Relaxed structures from a DFT study of Mo on Al's site in InAl7N8 (Cm)

They can include metastable forms and reference structures, such as a clean host or a free molecule. Learned potentials proposed many of the starting structures, and made any amorphous part.

A periodic cell (Al27In4MoN32, charge -1), relaxed in r2SCAN:
64
Lattice="-5.0701 6.3149 5.4776 5.0701 6.3149 -5.4776 -5.1002 6.3149 -5.4806" pbc="T T T"
Al -0.012 11.052 -8.209
N -0.709 9.476 -7.451
Al -2.595 9.51 -7.342
Al -2.517 12.636 -7.3
N -0.605 12.617 -7.278
Al -2.628 15.783 -7.305
N -3.233 9.704 -5.559
N 1.897 6.324 -5.456
In -4.958 6.352 -5.47
In -0.065 9.41 -5.455
N 2.074 9.468 -5.485
In -5.064 12.629 -5.474
N -2.961 12.669 -5.468
Al -0.015 12.617 -5.435
Al -5.097 15.803 -5.437
N -3.153 15.752 -5.445
N -0.743 7.72 -4.466
Mo -2.97 7.931 -4.509
Al 2.537 7.896 -4.532
N -5.771 10.95 -4.477
Al -2.511 11.105 -4.52
N -0.642 11.156 -4.458
Al -2.514 14.211 -4.516
N -5.732 14.328 -4.472
N -5.726 17.287 -4.477
N -5.762 8.06 -4.437
N -3.165 4.727 -2.714
Al 0.008 4.742 -2.718
N 1.917 4.78 -2.73
Al -5.109 7.898 -2.69
Al -0.047 7.86 -2.742
N 1.887 7.873 -2.719
Al -5.084 11.013 -2.748
N -3.163 11.033 -2.712
Al 0 11.072 -2.712
Al -5.073 14.228 -2.734
N -3.164 14.229 -2.718
N -3.232 7.941 -2.444
N -0.702 6.295 -1.943
N -5.815 9.48 -1.95
Al -7.528 12.59 -1.899
N -5.617 12.62 -1.879
N -0.702 12.626 -1.934
Al -2.508 3.157 -1.824
N -0.598 3.153 -1.83
Al -2.582 6.303 -1.778
Al -2.453 9.507 -1.774
N -0.549 9.475 -1.808
Al -2.596 12.637 -1.809
N -7.884 12.419 -0.121
Al -0.037 3.182 0.003
In -5.022 9.44 -0.022
Al -5.183 12.594 0.02
N -3.141 6.309 0.058
N -2.922 9.499 0.051
Al -2.542 4.714 0.944
N -5.706 7.77 1.022
Al -2.507 7.902 0.961
Al -7.552 10.982 0.958
N -5.683 11.093 1.028
Al -2.508 11.093 0.951
N -3.167 4.73 2.734
Al -5.068 7.871 2.776
N -3.144 7.88 2.772

A periodic cell (Al27In4MoN32, charge -1, atomic moments summing to 1.6 μB), relaxed in r2SCAN:
64
Lattice="-5.0701 6.3149 5.4776 5.0701 6.3149 -5.4776 -5.1002 6.3149 -5.4806" pbc="T T T"
Al -0.031 11.041 -8.212
N -0.734 9.472 -7.45
Al -2.631 9.492 -7.372
Al -2.533 12.61 -7.292
N -0.626 12.607 -7.286
Al -2.64 15.794 -7.301
N -3.299 9.642 -5.616
N 1.916 6.322 -5.471
In -4.944 6.359 -5.471
In -0.058 9.441 -5.459
N 2.086 9.466 -5.499
In -5.063 12.627 -5.485
N -2.962 12.617 -5.456
Al -0.031 12.624 -5.447
N -3.161 15.749 -5.447
Al -5.103 15.804 -5.439
N -0.608 7.704 -4.472
Al 2.518 7.889 -4.534
N -5.76 8.032 -4.465
N -5.786 10.952 -4.481
Al -2.53 10.99 -4.503
N -0.65 11.172 -4.468
Al -2.532 14.191 -4.532
N -5.744 14.326 -4.482
N -5.724 17.297 -4.483
Mo -2.705 8.067 -4.394
N 1.899 4.774 -2.758
N -3.184 4.724 -2.732
Al -0.013 4.754 -2.745
Al -5.174 7.901 -2.686
Al -0.013 7.88 -2.727
N 1.908 7.867 -2.704
Al -5.102 11.032 -2.748
N -3.202 11.076 -2.701
Al -0.006 11.077 -2.723
Al -5.091 14.228 -2.742
N -3.18 14.229 -2.73
N -3.297 7.908 -2.454
N -0.724 6.311 -1.96
N -5.829 9.491 -1.959
Al -2.525 3.156 -1.851
N -0.618 3.16 -1.858
Al -2.458 9.501 -1.875
Al -7.553 12.603 -1.908
N -5.641 12.631 -1.876
N -0.696 12.64 -1.937
Al -2.612 6.287 -1.786
N -0.533 9.484 -1.802
Al -2.592 12.645 -1.822
N -7.931 12.458 -0.144
Al -0.09 3.192 -0.015
N -3.151 6.299 0.042
In -5.011 9.446 -0.039
N -2.909 9.505 -0.002
Al -5.135 12.584 -0.005
Al -2.556 4.716 0.939
Al -2.518 7.906 0.923
Al -7.578 11.007 0.922
Al -2.506 11.085 0.926
N -5.723 7.781 0.997
N -5.707 11.109 0.997
N -3.176 4.73 2.72
Al -5.084 7.875 2.743
N -3.166 7.878 2.727

A periodic cell (Al27In4MoN32, charge -3, atomic moments summing to 1.6 μB), relaxed in r2SCAN:
64
Lattice="-5.0701 6.3149 5.4776 5.0701 6.3149 -5.4776 -5.1002 6.3149 -5.4806" pbc="T T T"
Al -0.016 11.071 -8.239
N -0.74 9.491 -7.508
Al -2.632 9.501 -7.31
Al -2.498 12.642 -7.258
N -0.591 12.619 -7.268
Al -2.601 15.811 -7.269
N -3.276 9.761 -5.558
In -0.191 9.434 -5.496
N 1.968 9.524 -5.515
In -5.068 12.586 -5.46
In -5.05 6.504 -5.415
Al -5.156 9.382 -5.408
Al -0.012 12.618 -5.432
N -2.964 12.681 -5.428
Al -5.101 15.841 -5.446
N -3.153 15.802 -5.415
Mo -2.811 7.727 -4.699
Al 2.159 7.874 -4.501
N -5.798 10.915 -4.479
Al -2.547 11.091 -4.513
N -0.672 11.172 -4.451
Al -2.517 14.233 -4.507
N -5.717 14.338 -4.514
N -5.739 17.308 -4.499
N -0.082 7.712 -4.422
N -6.109 8.074 -4.382
Al -5.156 7.916 -2.774
Al -5.078 11.017 -2.77
Al -5.061 14.251 -2.774
N -3.171 4.727 -2.709
Al 0.024 4.724 -2.663
N 1.93 4.796 -2.716
N -3.174 11.027 -2.724
Al -0.022 11.081 -2.702
N -3.16 14.252 -2.717
Al 0.019 7.862 -2.64
N 1.901 7.883 -2.533
N -3.266 7.963 -2.508
N -5.571 12.641 -1.999
N -0.73 6.294 -1.929
N -5.797 9.508 -1.934
Al -7.499 12.627 -1.933
N -0.744 12.613 -1.943
N -0.605 3.129 -1.792
Al -2.519 3.168 -1.791
Al -2.622 6.342 -1.821
Al -2.485 9.486 -1.821
N -0.57 9.485 -1.807
Al -2.623 12.622 -1.81
N -7.325 12.428 -0.137
In -4.987 9.413 -0.023
N -2.896 9.487 0.028
Al -5.287 12.534 -0.001
N -3.204 12.536 -0.037
N -3.14 6.318 0.051
Al -2.569 4.693 0.934
Al -2.492 7.907 0.935
Al -2.518 11.093 0.937
N -5.712 7.763 1.03
Al -7.513 10.998 0.994
N -5.635 11.004 1.105
N -3.154 7.89 2.723
N -3.184 4.749 2.75
Al -5.08 7.853 2.801

A periodic cell (Al27In4MoN32, charge -3, atomic moments summing to 3.2 μB), relaxed in r2SCAN:
64
Lattice="-5.0701 6.3149 5.4776 5.0701 6.3149 -5.4776 -5.1002 6.3149 -5.4806" pbc="T T T"
Al -0.02 11.078 -8.242
N -0.712 9.501 -7.505
Al -2.612 9.467 -7.31
Al -2.512 12.629 -7.27
N -0.605 12.62 -7.265
Al -2.621 15.81 -7.272
N -3.315 9.821 -5.597
In -0.11 9.435 -5.496
N 2.016 9.485 -5.491
In -5.063 12.598 -5.45
In -4.929 6.533 -5.444
Al -0.01 12.618 -5.433
N -2.959 12.679 -5.438
Al -5.104 15.843 -5.449
N -3.163 15.75 -5.418
Mo -2.688 7.902 -4.791
Al 2.348 7.88 -4.495
N -5.801 10.93 -4.465
Al -2.541 11.087 -4.513
N -0.662 11.167 -4.459
Al -2.515 14.214 -4.508
N -5.724 14.348 -4.507
N -5.7 17.36 -4.524
N -0.449 7.723 -4.418
N -6.011 8.088 -4.345
Al -5.092 11.027 -2.752
Al -5.064 14.252 -2.768
N -3.177 4.713 -2.705
N 1.951 4.778 -2.729
Al -5.148 7.928 -2.713
Al -0.012 7.854 -2.675
N -3.183 11.035 -2.714
Al -0.026 11.078 -2.703
N -3.16 14.241 -2.716
Al 0.047 4.712 -2.648
N 1.877 7.875 -2.61
N -3.284 7.918 -2.485
N -5.586 12.653 -1.975
N -0.714 6.282 -1.92
N -5.81 9.516 -1.909
Al -7.515 12.634 -1.908
N -0.743 12.612 -1.925
N -0.615 3.124 -1.788
Al -2.517 3.158 -1.8
Al -2.611 6.324 -1.825
Al -2.491 9.463 -1.847
N -0.57 9.476 -1.811
Al -2.631 12.626 -1.788
N -7.434 12.292 -0.148
N -3.138 6.298 0.046
In -4.974 9.419 -0.007
N -2.88 9.506 0.015
Al -5.387 12.524 0.014
N -3.222 12.603 0.007
Al -0.064 3.097 0.07
Al -2.566 4.7 0.95
Al -2.497 7.906 0.92
Al -2.504 11.116 0.931
N -5.711 7.76 1.029
Al -7.508 10.94 1.003
N -5.628 10.996 1.129
N -3.193 4.741 2.741
N -3.165 7.884 2.692
Al -5.081 7.851 2.799

A periodic cell (Al27In4MoN32, charge -2, atomic moments summing to 2.5 μB), relaxed in r2SCAN:
64
Lattice="-5.0701 6.3149 5.4776 5.0701 6.3149 -5.4776 -5.1002 6.3149 -5.4806" pbc="T T T"
Al -0.03 11.068 -8.232
N -0.73 9.489 -7.472
Al -2.621 9.492 -7.314
Al -2.512 12.642 -7.275
N -0.6 12.631 -7.27
Al -2.621 15.81 -7.288
In -0.084 9.449 -5.484
N 2.032 9.491 -5.499
N -3.247 9.656 -5.518
In -5.076 12.625 -5.459
In -4.996 6.462 -5.413
Al -5.161 9.429 -5.413
Al -0.02 12.621 -5.43
N -2.969 12.657 -5.445
Al -5.114 15.844 -5.444
N -3.162 15.774 -5.431
Mo -2.734 7.716 -4.672
Al 2.373 7.891 -4.506
N -5.783 10.938 -4.481
Al -2.542 11.072 -4.514
N -0.669 11.166 -4.456
Al -2.522 14.213 -4.513
N -5.732 14.355 -4.501
N -5.76 17.316 -4.492
N -0.504 7.749 -4.421
N -5.985 8.095 -4.377
Al -5.074 11.024 -2.764
Al -5.059 14.259 -2.77
N -3.177 4.726 -2.717
Al 0.025 4.726 -2.656
N 1.929 4.782 -2.698
Al -5.152 7.93 -2.729
Al -0.013 7.871 -2.682
N -3.169 11.029 -2.717
Al -0.03 11.086 -2.7
N -3.157 14.253 -2.72
N 1.881 7.88 -2.632
N -3.261 7.953 -2.547
Al -7.486 12.603 -1.956
N -5.558 12.649 -2
N -0.723 6.3 -1.93
N -5.811 9.514 -1.93
N -0.746 12.62 -1.913
N -0.594 3.133 -1.783
Al -2.506 3.166 -1.812
Al -2.614 6.332 -1.818
Al -2.485 9.485 -1.821
N -0.571 9.485 -1.805
Al -2.638 12.634 -1.796
N -7.329 12.374 -0.175
N -3.143 6.318 0.043
In -5.004 9.417 -0.016
N -2.911 9.498 0.022
Al -5.327 12.546 0.003
N -3.231 12.611 0.012
Al -2.554 4.709 0.935
Al -2.505 7.916 0.94
Al -2.545 11.101 0.948
N -5.718 7.76 1.034
Al -7.507 10.966 0.977
N -5.628 11.011 1.114
N -3.189 4.744 2.729
N -3.155 7.882 2.739
Al -5.084 7.851 2.8

A periodic cell (Al27In4MoN32, charge -2, atomic moments summing to 3.9 μB), relaxed in r2SCAN:
64
Lattice="-5.0701 6.3149 5.4776 5.0701 6.3149 -5.4776 -5.1002 6.3149 -5.4806" pbc="T T T"
Al -0.02 11.046 -8.206
N -0.734 9.476 -7.465
Al -2.628 9.494 -7.325
Al -2.515 12.631 -7.283
N -0.61 12.616 -7.282
Al -2.625 15.8 -7.287
N -3.255 9.714 -5.591
In -0.069 9.464 -5.486
N 2.064 9.475 -5.499
In -5.064 12.621 -5.472
N -2.962 12.662 -5.452
In -4.999 6.401 -5.439
Al -5.12 9.478 -5.444
Al -0.014 12.625 -5.444
Al -5.094 15.808 -5.43
N -3.157 15.75 -5.43
N -0.444 7.74 -4.463
Al 2.444 7.901 -4.518
N -5.768 10.95 -4.466
Al -2.548 11.059 -4.528
N -0.67 11.173 -4.459
Al -2.522 14.211 -4.519
N -5.736 14.326 -4.474
N -5.719 17.292 -4.476
Mo -2.694 7.732 -4.421
N -5.88 8.068 -4.436
N -3.185 4.687 -2.698
Al 0.002 4.755 -2.721
N 1.911 4.79 -2.739
Al -5.128 7.923 -2.715
Al 0.001 7.871 -2.701
N 1.908 7.876 -2.665
Al -5.088 11.027 -2.737
N -3.174 11.051 -2.707
Al -0.003 11.072 -2.72
Al -5.081 14.231 -2.733
N -3.167 14.222 -2.717
N -3.299 7.977 -2.332
N -0.704 6.307 -1.936
N -5.821 9.503 -1.94
Al -7.551 12.592 -1.942
N -5.628 12.63 -1.867
N -0.691 12.633 -1.937
Al -2.504 3.148 -1.821
N -0.591 3.151 -1.83
Al -2.603 6.321 -1.839
Al -2.476 9.512 -1.78
N -0.554 9.484 -1.798
Al -2.58 12.634 -1.819
N -7.977 12.325 -0.233
N -3.14 6.297 0.047
In -5.019 9.455 -0.02
Al -5.1 12.591 0.011
N -3.141 12.615 0.003
N -2.918 9.516 0.065
Al -2.538 4.707 0.923
Al -2.514 7.9 0.937
N -5.713 7.78 1.01
Al -7.577 11.024 0.967
N -5.697 11.12 1.017
Al -2.494 11.093 0.96
N -3.178 4.712 2.695
N -3.161 7.879 2.738
Al -5.073 7.873 2.759

A periodic cell (Al27In4MoN32, atomic moments summing to 1 μB), relaxed in r2SCAN:
64
Lattice="-5.0701 6.3149 5.4776 5.0701 6.3149 -5.4776 -5.1002 6.3149 -5.4806" pbc="T T T"
Al -0.029 11.039 -8.196
Al -2.617 9.5 -7.355
N -0.728 9.472 -7.433
Al -2.528 12.624 -7.291
N -0.615 12.614 -7.277
Al -2.635 15.792 -7.295
N -3.264 9.634 -5.554
N 1.929 6.316 -5.461
In -0.021 9.442 -5.459
N 2.113 9.464 -5.478
In -5.076 12.632 -5.477
N -2.971 12.644 -5.459
Al -0.026 12.625 -5.435
Al -5.106 15.791 -5.426
N -3.163 15.768 -5.44
N -0.652 7.725 -4.472
Al 2.549 7.886 -4.525
N -5.7 8.009 -4.468
Mo -2.75 8.015 -4.457
N -5.778 10.951 -4.466
Al -2.522 11.072 -4.515
N -0.652 11.159 -4.466
Al -2.535 14.208 -4.521
N -5.749 14.322 -4.463
N -5.741 17.271 -4.462
N -3.183 4.726 -2.714
Al -0.013 4.756 -2.73
N 1.899 4.774 -2.731
Al -5.163 7.9 -2.674
Al -0.015 7.877 -2.73
N 1.911 7.872 -2.709
Al -5.099 11.025 -2.735
N -3.183 11.033 -2.712
Al -0.01 11.068 -2.722
Al -5.093 14.226 -2.725
N -3.182 14.226 -2.718
N -3.261 7.917 -2.512
N -0.718 6.315 -1.954
N -5.823 9.482 -1.953
N -0.711 12.63 -1.955
Al -7.553 12.609 -1.873
Al -2.516 3.154 -1.837
N -0.605 3.16 -1.841
Al -2.599 6.289 -1.778
Al -2.461 9.498 -1.802
N -0.552 9.474 -1.8
N -5.64 12.623 -1.846
Al -2.601 12.635 -1.825
N -7.976 12.515 -0.075
Al -0.091 3.197 -0.003
In -5.039 9.454 -0.017
N -2.934 9.492 0.025
In -10.089 12.617 -0.019
Al -5.116 12.597 0.017
N -3.15 6.306 0.052
Al -2.549 4.725 0.959
N -5.727 7.779 1.012
Al -2.523 7.9 0.953
Al -7.586 11.015 0.951
N -5.716 11.13 1.011
Al -2.52 11.073 0.953
N -3.175 4.742 2.752
Al -5.083 7.875 2.756
N -3.163 7.88 2.765

A periodic cell (Al27In4MoN32, atomic moments summing to 2.5 μB), relaxed in r2SCAN:
64
Lattice="-5.0701 6.3149 5.4776 5.0701 6.3149 -5.4776 -5.1002 6.3149 -5.4806" pbc="T T T"
Al -0.031 11.038 -8.2
Al -2.628 9.496 -7.35
N -0.735 9.472 -7.438
Al -2.523 12.624 -7.291
N -0.611 12.616 -7.281
Al -2.636 15.794 -7.295
N -3.258 9.636 -5.553
N 1.937 6.317 -5.459
In 0 9.469 -5.482
N 2.118 9.462 -5.476
In -5.08 12.63 -5.479
N -2.975 12.642 -5.462
Al -0.039 12.625 -5.433
Al -5.116 15.784 -5.431
N -3.172 15.763 -5.444
N -0.574 7.732 -4.475
Al 2.558 7.886 -4.524
N -5.702 8.006 -4.464
Mo -2.604 7.985 -4.455
N -5.777 10.953 -4.464
Al -2.545 11.058 -4.507
N -0.666 11.155 -4.466
Al -2.542 14.205 -4.521
N -5.753 14.316 -4.464
N -5.741 17.264 -4.464
N -3.184 4.726 -2.715
Al -0.017 4.759 -2.733
N 1.895 4.778 -2.733
Al -5.151 7.913 -2.673
Al 0.006 7.875 -2.7
N 1.918 7.874 -2.711
Al -5.105 11.032 -2.731
N -3.196 11.051 -2.702
Al -0.016 11.066 -2.725
Al -5.097 14.225 -2.727
N -3.185 14.232 -2.715
N -3.266 7.926 -2.488
N -0.725 6.317 -1.954
N -5.827 9.49 -1.95
N -0.716 12.632 -1.965
Al -7.569 12.606 -1.878
Al -2.509 3.157 -1.835
N -0.598 3.162 -1.836
Al -2.611 6.292 -1.769
Al -2.483 9.502 -1.811
N -0.56 9.473 -1.804
N -5.653 12.627 -1.837
Al -2.603 12.64 -1.829
N -8.018 12.502 -0.087
Al -0.071 3.195 0.01
In -5.044 9.457 -0.015
N -2.94 9.492 0.031
In -10.129 12.614 -0.024
Al -5.08 12.583 0.004
N -3.162 6.305 0.06
Al -7.596 11.006 0.947
Al -2.545 4.726 0.958
N -5.734 7.783 1.01
Al -2.528 7.9 0.955
N -5.723 11.137 1.003
Al -2.518 11.067 0.954
N -3.182 4.736 2.744
Al -5.087 7.878 2.751
N -3.17 7.875 2.764

A periodic cell (Al27In4MoN32, charge +2, atomic moments summing to 0.9 μB), relaxed in r2SCAN:
64
Lattice="-5.0701 6.3149 5.4776 5.0701 6.3149 -5.4776 -5.1002 6.3149 -5.4806" pbc="T T T"
Al -0.031 11.037 -8.196
Al -2.61 9.486 -7.362
N -0.733 9.471 -7.433
Al -2.518 12.628 -7.298
N -0.595 12.626 -7.291
Al -2.624 15.792 -7.301
N -3.196 9.522 -5.46
In 0.033 9.499 -5.507
N 2.132 9.465 -5.465
In -5.084 12.636 -5.477
N -2.978 12.639 -5.474
N -3.168 15.782 -5.452
N 1.93 6.322 -5.448
Al -0.035 12.636 -5.435
Al -5.114 15.778 -5.432
N -0.691 7.774 -4.468
Mo -2.624 7.881 -4.536
Al 2.559 7.893 -4.517
N -5.698 7.999 -4.468
N -5.758 10.952 -4.463
Al -2.522 11.115 -4.498
N -0.656 11.15 -4.466
Al -2.542 14.208 -4.523
N -5.756 14.318 -4.463
N -5.747 17.25 -4.459
N -3.186 4.722 -2.707
Al -0.016 4.76 -2.72
N 1.897 4.764 -2.712
Al -5.164 7.908 -2.688
N -3.197 7.935 -2.662
Al 0.001 7.876 -2.67
N 1.903 7.878 -2.721
Al -5.098 11.029 -2.726
N -3.18 11.038 -2.711
Al -0.005 11.067 -2.725
Al -5.095 14.229 -2.73
N -3.185 14.231 -2.716
N -0.722 6.319 -1.956
N -5.807 9.478 -1.956
N -0.713 12.629 -1.972
Al -7.562 12.622 -1.908
Al -2.499 3.148 -1.831
N -0.582 3.161 -1.824
Al -2.591 6.268 -1.774
Al -2.472 9.535 -1.775
N -0.572 9.477 -1.81
N -5.66 12.631 -1.817
Al -2.609 12.644 -1.836
Al -0.098 3.186 0.018
N -3.157 6.317 0.039
In -5.073 9.464 -0.002
N -2.964 9.48 0.023
N -8.034 12.585 -0.02
Al -5.066 12.583 0.002
In -0.06 12.597 -0.025
Al -2.533 4.74 0.961
N -5.738 7.784 1.014
Al -2.529 7.897 0.953
Al -7.6 10.975 0.987
Al -2.534 11.051 0.966
N -5.738 11.168 1.01
Al -5.086 7.881 2.749
N -3.169 4.751 2.765
N -3.169 7.879 2.771

A periodic cell (Al27In4MoN32, charge +3), relaxed in r2SCAN:
64
Lattice="-5.0701 6.3149 5.4776 5.0701 6.3149 -5.4776 -5.1002 6.3149 -5.4806" pbc="T T T"
Al -0.013 10.958 -8.232
N -0.744 9.469 -7.428
Al -2.628 9.469 -7.321
Al -2.615 12.609 -7.297
N -0.611 12.64 -7.305
Al -2.727 15.803 -7.285
N -2.981 6.323 -5.47
N 1.924 6.314 -5.452
N -3.174 9.476 -5.456
In 0.014 9.475 -5.492
N 2.135 9.462 -5.466
In -5.094 12.638 -5.473
N -2.976 12.627 -5.475
Al -0.033 6.319 -5.442
Al -5.121 15.777 -5.429
N -3.166 15.795 -5.446
Al -2.511 7.906 -4.614
N -0.663 7.791 -4.46
Al 2.443 7.882 -4.535
N -5.75 10.92 -4.453
Al -2.543 11.054 -4.529
N -0.67 11.148 -4.469
Al -2.562 14.207 -4.519
N -5.754 14.319 -4.459
N -5.762 17.266 -4.468
N -5.741 8 -4.445
N -3.194 4.718 -2.709
Al -0.028 4.76 -2.728
N 1.887 4.753 -2.717
Mo -5.127 7.904 -2.714
N -3.248 7.924 -2.719
Al -0.026 7.881 -2.719
N 1.914 7.879 -2.709
N -3.184 11.037 -2.715
Al -5.071 11.114 -2.745
Al -0.016 11.074 -2.734
Al -5.104 14.227 -2.719
N -3.196 14.23 -2.717
N -0.724 6.324 -1.956
N -5.797 9.461 -1.967
N -0.729 12.642 -1.979
Al -2.501 3.14 -1.831
N -0.583 3.16 -1.825
Al -2.577 6.238 -1.779
N -0.565 9.479 -1.81
Al -2.456 9.56 -1.786
Al -7.585 12.64 -1.836
N -5.669 12.631 -1.804
Al -2.614 12.65 -1.832
In 0.032 12.568 -0.067
Al 0.009 3.222 -0.024
N -3.155 6.308 0.031
N -2.959 9.472 0.003
Al -5.078 6.309 0.12
In -5.052 9.487 0.073
Al -2.529 4.724 0.967
N -5.751 7.786 1.005
Al -2.524 7.894 0.964
Al -7.622 11.057 0.956
Al -2.537 11.057 0.96
N -5.751 11.177 1.007
N -3.167 4.756 2.771
Al -5.083 7.884 2.752
N -3.176 7.876 2.76

A periodic cell (Al27In4MoN32, charge +1, atomic moments summing to 1.8 μB), relaxed in r2SCAN:
64
Lattice="-5.0701 6.3149 5.4776 5.0701 6.3149 -5.4776 -5.1002 6.3149 -5.4806" pbc="T T T"
Al -0.019 10.981 -8.208
N -0.742 9.455 -7.438
Al -2.625 9.465 -7.313
Al -2.559 12.591 -7.28
Al -2.693 15.822 -7.281
N -0.626 12.516 -7.227
N -2.971 6.32 -5.475
N 1.908 6.309 -5.457
N -3.166 9.473 -5.455
In -0.009 9.481 -5.491
N 2.1 9.48 -5.478
N -2.992 12.627 -5.458
Al -0.041 6.319 -5.447
Al -0.019 12.606 -5.39
Al -5.128 15.786 -5.429
N -3.18 15.792 -5.438
Al 2.478 7.892 -4.559
N -5.787 8.012 -4.576
N -0.648 7.79 -4.464
Al -2.522 7.896 -4.547
N -5.747 10.937 -4.466
Al -2.549 11.05 -4.52
N -0.678 11.146 -4.45
Al -2.553 14.208 -4.523
N -5.758 14.321 -4.462
N -5.755 17.268 -4.464
N -3.185 4.716 -2.715
N 1.889 4.745 -2.716
Al -0.022 4.759 -2.73
Mo -5.2 7.917 -2.709
N -3.128 7.909 -2.714
Al -0.005 7.875 -2.72
N 1.95 7.876 -2.709
N -3.187 11.031 -2.71
Al -5.086 11.1 -2.735
Al -0.022 11.07 -2.723
Al -5.099 14.227 -2.725
N -3.187 14.227 -2.715
N -0.708 6.317 -1.958
N -0.727 12.633 -1.972
N -5.853 9.586 -1.905
Al -2.502 3.154 -1.831
N -0.584 3.165 -1.836
Al -2.591 6.292 -1.813
Al -2.475 9.493 -1.813
N -0.557 9.473 -1.808
Al -7.586 12.64 -1.834
N -5.669 12.649 -1.816
Al -2.61 12.635 -1.829
Al 0.001 3.199 -0.014
N -3.15 6.311 0.032
In 0.001 6.326 0
In -5.052 9.49 0.045
N -2.953 9.474 0.007
Al -2.529 4.731 0.958
N -5.74 7.783 1.003
Al -2.531 7.892 0.96
Al -7.618 11.056 0.956
Al -2.533 11.057 0.958
N -5.745 11.174 1.011
N -3.182 4.768 2.762
Al -5.09 7.879 2.752
N -3.18 7.877 2.761
In -5.038 6.283 5.431

A periodic cell (Al27In4MoN32, charge -1), relaxed in r2SCAN:
64
Lattice="-5.0701 6.3149 5.4776 5.0701 6.3149 -5.4776 -5.1002 6.3149 -5.4806" pbc="T T T"
Al 0.016 10.953 -8.184
N -0.725 9.412 -7.448
Al -2.603 9.487 -7.316
Al -2.413 12.636 -7.314
Al -2.694 15.838 -7.272
N -0.547 12.326 -7.102
N -2.95 6.311 -5.477
Al -0.05 6.318 -5.452
N 1.894 6.309 -5.463
Al -5.071 9.517 -5.497
N -3.141 9.49 -5.465
In -0.024 9.484 -5.487
N 2.081 9.493 -5.485
N -2.984 12.637 -5.477
Al 0.021 12.573 -5.368
Al -5.138 15.788 -5.427
N -3.197 15.793 -5.428
N -5.801 8.045 -4.702
Al 2.519 7.89 -4.556
N -0.676 7.787 -4.472
Al -2.569 7.897 -4.499
N -5.735 10.95 -4.479
Al -2.539 11.067 -4.53
Al -2.534 14.205 -4.545
N -5.742 14.312 -4.466
N -0.676 11.134 -4.408
N -5.741 17.264 -4.448
N -3.151 4.696 -2.728
Al -0.007 4.773 -2.742
N 1.901 4.767 -2.713
Mo -5.604 7.861 -2.689
N -3.197 7.9 -2.711
Al -0.019 7.887 -2.731
N 1.9 7.941 -2.73
N -3.18 11.04 -2.716
Al -5.079 11.082 -2.738
Al -0.031 11.066 -2.694
Al -5.077 14.209 -2.735
N -3.164 14.221 -2.721
N -0.727 6.322 -1.975
N -0.717 12.637 -1.95
N -0.566 3.18 -1.851
N -5.917 9.686 -1.875
Al -2.481 3.157 -1.826
Al -2.646 6.325 -1.833
Al -2.525 9.449 -1.836
N -0.585 9.473 -1.795
Al -7.578 12.643 -1.834
Al -2.598 12.63 -1.821
N -5.662 12.655 -1.828
In 0.015 6.324 -0.036
In -5.03 9.463 -0.012
N -2.931 9.481 0.021
In -10.123 12.619 -0.008
N -3.114 6.317 0.058
Al -2.519 4.727 0.963
N -5.721 7.774 1.006
Al -2.513 7.896 0.965
Al -7.596 11.046 0.951
Al -2.52 11.081 0.97
N -5.724 11.155 0.998
N -3.201 4.79 2.762
Al -5.083 7.884 2.759
N -3.172 7.888 2.768

A periodic cell (Al27In4MoN32, charge -1, atomic moments summing to 1.7 μB), relaxed in r2SCAN:
64
Lattice="-5.0701 6.3149 5.4776 5.0701 6.3149 -5.4776 -5.1002 6.3149 -5.4806" pbc="T T T"
Al -0.026 10.989 -8.211
N -0.738 9.439 -7.444
Al -2.618 9.469 -7.305
Al -2.572 12.583 -7.271
Al -2.678 15.806 -7.306
N -0.689 12.385 -7.151
N -2.949 6.313 -5.475
Al -0.029 6.293 -5.456
Al -5.115 9.515 -5.453
In -0.031 9.528 -5.485
N 2.067 9.505 -5.466
N 1.913 6.32 -5.436
In -5.071 6.385 -5.353
N -3.152 9.483 -5.447
N -2.999 12.638 -5.439
Al -5.118 15.802 -5.43
N -3.177 15.784 -5.434
N -0.628 7.785 -4.498
Al -2.503 7.89 -4.541
Al 2.504 7.926 -4.52
N -5.84 8.12 -4.543
N -5.742 10.983 -4.484
Al -2.546 11.064 -4.496
Al -2.55 14.211 -4.495
N -5.751 14.337 -4.456
N -5.763 17.251 -4.465
N -0.679 11.18 -4.404
Al -0.021 4.727 -2.761
N -3.171 4.713 -2.714
N 1.88 4.735 -2.711
N -2.965 7.921 -2.717
Al -0.04 7.872 -2.733
N 1.888 7.856 -2.691
N -3.185 11.041 -2.686
Al -5.107 11.066 -2.74
Al -0.025 11.099 -2.676
Al -5.098 14.216 -2.715
N -3.189 14.228 -2.687
Mo -5.021 7.74 -2.545
N -0.691 6.287 -1.978
N -5.92 9.603 -2.014
N -0.702 12.642 -1.876
Al -2.5 3.162 -1.805
N -0.584 3.177 -1.814
Al -2.577 6.306 -1.805
Al -2.466 9.488 -1.795
N -0.549 9.482 -1.795
Al -7.591 12.63 -1.828
N -5.668 12.644 -1.825
Al -2.586 12.639 -1.793
In -5.07 9.372 -0.11
In 0 6.349 -0.017
N -2.945 9.49 0.027
Al -5.085 6.339 0.08
N -3.116 6.311 0.061
Al -7.588 11.045 0.946
Al -2.522 4.736 0.979
Al -2.53 7.909 0.968
N -5.711 11.111 0.968
Al -2.54 11.058 0.965
N -5.761 7.781 1.085
N -3.203 4.777 2.77
Al -5.094 7.88 2.804
N -3.177 7.88 2.776
